Relaxed surfaces of TaSn3Pt12 (R-3m)

Miller indices refer to the conventional cell with roughly a = 5.7 Å, c = 27.8 Å. A slab's termination, or an adsorbate's site, needn't be the most stable one. Unless it was free, the lattice is the bulk crystal's, which may come from another functional.

A (0001) slab (12 Pt, 3 Sn and 1 Ta atoms), relaxed in r2SCAN with the first 8 atoms held:
16
Lattice="5.6752 0 0 -2.8376 4.9149 0 0 0 21.8719" pbc="T T F"
Sn 0 0 5.995
Pt -1.411 2.462 6.261
Pt 1.411 2.462 6.261
Pt 0 4.905 6.261
Sn 0 3.277 8.499
Pt 1.447 0.835 8.588
Pt 4.228 0.835 8.588
Pt 2.838 3.244 8.588
Pt 0 1.632 10.816
Pt -1.425 4.099 10.816
Pt 1.425 4.099 10.816
Ta 2.838 1.638 10.889
Pt 2.838 0.041 13.048
Pt 1.454 2.437 13.048
Pt 4.221 2.437 13.048
Sn 0 0 13.348

A (0001) slab (12 Pt, 3 Sn and 1 Ta atoms), relaxed in r2SCAN with the first 8 atoms held:
16
Lattice="5.6752 0 0 -2.8376 4.9149 0 0 0 21.8719" pbc="T T F"
Sn 0 0 6.011
Pt 2.838 0.048 6.329
Pt 1.461 2.433 6.329
Pt 4.215 2.433 6.329
Pt 0 1.638 8.536
Ta 2.838 1.638 8.536
Pt -1.419 4.096 8.536
Pt 1.419 4.096 8.536
Pt 1.44 0.831 10.773
Pt 4.236 0.831 10.773
Pt 2.838 3.253 10.773
Sn 0 3.277 10.912
Pt -1.416 2.459 13.118
Pt 1.416 2.459 13.118
Pt 0 4.912 13.118
Sn 0 0 13.386

A (0001) slab with H added as an adsorbate (1 H, 12 Pt, 3 Sn and 1 Ta atoms), relaxed in r2SCAN with the first 8 atoms held:
17
Lattice="5.6752 0 0 -2.8376 4.9149 0 0 0 21.8719" pbc="T T F"
Sn 0 0 6.011
Pt 2.838 0.048 6.329
Pt 1.461 2.433 6.329
Pt 4.215 2.433 6.329
Pt 0 1.638 8.536
Ta 2.838 1.638 8.536
Pt -1.419 4.096 8.536
Pt 1.419 4.096 8.536
Pt 1.455 0.808 10.782
Pt 4.246 0.857 10.782
Pt 2.808 3.249 10.782
Sn -0.001 3.276 10.902
Pt 2.918 0.008 13.187
Pt 1.384 2.38 13.188
Pt 4.205 2.523 13.188
Sn 2.835 4.913 13.265
H -0.002 3.278 14.083

A (0001) slab with H added as an adsorbate (1 H, 12 Pt, 3 Sn and 1 Ta atoms), relaxed in r2SCAN with the first 8 atoms held:
17
Lattice="5.6752 0 0 -2.8376 4.9149 0 0 0 21.8719" pbc="T T F"
Sn 0 0 6.011
Pt 2.838 0.048 6.329
Pt 1.461 2.433 6.329
Pt 4.215 2.433 6.329
Pt 0 1.638 8.536
Ta 2.838 1.638 8.536
Pt -1.419 4.096 8.536
Pt 1.419 4.096 8.536
Pt 1.482 0.758 10.794
Pt 4.248 0.828 10.795
Pt 2.793 3.23 10.765
Sn -0.008 3.247 10.879
Pt 1.34 2.402 13.099
Pt 4.168 2.604 13.112
Pt 2.923 0.043 13.236
Sn -0.024 0.064 13.278
H 0.05 4.504 14.733

A (0001) slab with S added as an adsorbate (12 Pt, 1 S, 3 Sn and 1 Ta atoms), relaxed in r2SCAN with the first 8 atoms held:
17
Lattice="5.6752 0 0 -2.8376 4.9149 0 0 0 21.8719" pbc="T T F"
Sn 0 0 6.011
Pt 2.838 0.048 6.329
Pt 1.461 2.433 6.329
Pt 4.215 2.433 6.329
Pt 0 1.638 8.536
Ta 2.838 1.638 8.536
Pt -1.419 4.096 8.536
Pt 1.419 4.096 8.536
Pt 1.465 0.805 10.793
Pt 4.246 0.866 10.793
Pt 2.802 3.244 10.793
Sn 0 3.277 10.918
Sn 0 0 13.166
Pt 3.02 0.031 13.243
Pt 1.355 2.284 13.243
Pt 4.138 2.599 13.243
S 0 3.277 14.879

A (0001) slab with S added as an adsorbate (12 Pt, 1 S, 3 Sn and 1 Ta atoms), relaxed in r2SCAN with the first 8 atoms held:
17
Lattice="5.6752 0 0 -2.8376 4.9149 0 0 0 21.8719" pbc="T T F"
Sn 0 0 6.011
Pt 2.838 0.048 6.329
Pt 1.461 2.433 6.329
Pt 4.215 2.433 6.329
Pt 0 1.638 8.536
Ta 2.838 1.638 8.536
Pt -1.419 4.096 8.536
Pt 1.419 4.096 8.536
Pt 1.416 0.814 10.821
Pt 4.22 0.809 10.758
Pt 2.802 3.251 10.758
Sn -0.012 3.269 10.882
Pt 4.201 2.44 13.046
Pt 2.776 0.009 13.153
Pt 1.384 2.376 13.156
Sn 0.065 0.03 13.448
S 1.129 3.918 14.924

A (0001) slab (12 Pt, 3 Sn and 1 Ta atoms), relaxed in HSE06+D4 with the first 8 atoms held:
16
Lattice="5.6752 0 0 -2.8376 4.9149 0 0 0 21.8719" pbc="T T F"
Sn 0 0 6.011
Pt 2.838 0.048 6.329
Pt 1.461 2.433 6.329
Pt 4.215 2.433 6.329
Pt 0 1.638 8.536
Ta 2.838 1.638 8.536
Pt -1.419 4.096 8.536
Pt 1.419 4.096 8.536
Pt 1.441 0.832 10.731
Pt 4.234 0.832 10.731
Pt 2.838 3.251 10.731
Sn 0 3.277 10.846
Pt -1.413 2.461 13.031
Pt 1.413 2.461 13.031
Pt 0 4.908 13.031
Sn 0 0 13.243

A (0001) slab with H added as an adsorbate (1 H, 12 Pt, 3 Sn and 1 Ta atoms), relaxed in HSE06+D4 with the first 8 atoms held:
17
Lattice="5.6752 0 0 -2.8376 4.9149 0 0 0 21.8719" pbc="T T F"
Sn 0 0 6.011
Pt 2.838 0.048 6.329
Pt 1.461 2.433 6.329
Pt 4.215 2.433 6.329
Pt 0 1.638 8.536
Ta 2.838 1.638 8.536
Pt -1.419 4.096 8.536
Pt 1.419 4.096 8.536
Pt 1.461 0.818 10.743
Pt 4.236 0.857 10.743
Pt 2.815 3.24 10.744
Sn 0 3.276 10.812
Pt 1.391 2.405 13.095
Pt -1.446 2.504 13.093
Pt 0.057 4.912 13.085
Sn 2.838 4.913 13.106
H 0.001 3.278 13.989

A (0001) slab with S added as an adsorbate (12 Pt, 1 S, 3 Sn and 1 Ta atoms), relaxed in HSE06+D4 with the first 8 atoms held:
17
Lattice="5.6752 0 0 -2.8376 4.9149 0 0 0 21.8719" pbc="T T F"
Sn 0 0 6.011
Pt 2.838 0.048 6.329
Pt 1.461 2.433 6.329
Pt 4.215 2.433 6.329
Pt 0 1.638 8.536
Ta 2.838 1.638 8.536
Pt -1.419 4.096 8.536
Pt 1.419 4.096 8.536
Pt 1.473 0.801 10.755
Pt 4.245 0.875 10.755
Pt 2.795 3.239 10.755
Sn 0 3.277 10.83
Sn 0 0 13.075
Pt 3.011 0.019 13.139
Pt 1.349 2.298 13.139
Pt 4.153 2.598 13.139
S 0 3.277 14.762
